Relaxed point defects in Sr2Pa2O7 (P21)

Each is one defect in a periodic cell, named by the atoms that it adds and removes. Nearby atoms may have rearranged, and its site needn't be the most stable one. Unless it was free, the lattice is the bulk crystal's, which may come from another functional.

One O vacancy (O55Pa16Sr16, net moment 1.2 μB), relaxed in r2SCAN:
87
Lattice="8.4501 -6.0143 0.0003 8.4501 6.0143 0.0003 14.7908 0 14.6661" pbc="T T T"
O 7.997 -3.291 0.193
O 4.696 2.728 0.172
O 8.026 2.711 0.216
O 13.109 2.693 0.21
O 6.33 -1.02 1.148
O 14.784 -0.99 1.137
Sr 10.586 1.403 1.446
Sr 10.574 -4.598 1.512
O 10.575 -2.113 1.49
O 10.57 3.886 1.48
Pa 4.239 -1.593 1.561
Pa 8.443 -1.56 1.564
Pa 12.704 -1.588 1.56
Pa 8.436 4.462 1.569
Sr 6.341 1.455 1.708
Sr 14.805 1.473 1.788
O 8.644 0.329 2.622
O 3.995 0.207 2.689
O 12.455 0.231 2.661
O 17.143 0.27 2.676
O 13.175 -3.047 3.029
O 7.984 -2.964 3.066
O 13.154 3.031 3.064
O 7.846 3.096 3.14
O 10.524 1.926 4.178
O 10.601 -4.072 4.355
O 14.785 0.988 4.409
O 6.417 0.812 4.517
Pa 8.45 1.564 4.544
Pa 12.713 -4.598 4.638
Pa 12.647 1.426 4.62
Pa 16.915 1.502 4.661
O 17.069 -0.023 6.025
O 12.861 -3.2 6.145
O 12.535 -0.082 6.064
O 20.945 -0.069 6.089
O 12.701 2.805 6.15
O 16.792 2.93 6.216
O 16.834 -3.293 6.272
Sr 10.72 -1.822 6.42
Sr 14.818 -1.483 6.381
Sr 14.61 4.398 6.399
Sr 18.995 -1.666 6.489
Sr 12.628 1.306 8.224
Sr 21.157 1.324 8.236
Sr 16.896 1.558 8.324
O 10.342 -0.191 8.441
O 23.401 -0.143 8.41
O 18.876 -0.152 8.536
O 14.92 -0.117 8.452
Sr 16.872 -4.335 8.571
O 19.187 -3.038 8.646
O 14.534 3.01 8.614
O 19.235 2.961 8.584
O 14.603 -3.003 8.666
Pa 14.779 -1.484 10.03
Pa 23.245 -1.513 10.001
Pa 19.003 4.482 9.999
Pa 19.027 -1.518 10.061
O 16.9 3.882 10.239
O 16.897 -2.124 10.257
O 12.658 -1.004 10.339
O 21.143 -1.027 10.405
O 23.767 0.08 11.542
O 18.486 0.044 11.625
O 15.314 0.073 11.59
O 26.946 0.063 11.567
O 19.262 -2.748 12.02
O 23.028 -2.745 12.004
O 19.252 3.256 11.981
O 22.993 3.286 12.009
Sr 16.892 -1.535 12.912
Sr 25.35 -1.528 12.871
O 21.133 -5.119 13.143
Pa 23.264 -4.56 13.101
Pa 18.997 1.445 13.096
Pa 23.256 1.449 13.08
Pa 27.455 1.43 13.087
Sr 21.155 -1.589 13.182
O 21.123 0.892 13.178
Sr 21.113 4.429 13.181
O 16.912 2.025 13.525
O 25.361 2.004 13.496
O 15.239 -0.257 14.443
O 23.668 -0.293 14.421
O 27.032 -0.295 14.436
O 18.574 -0.268 14.48
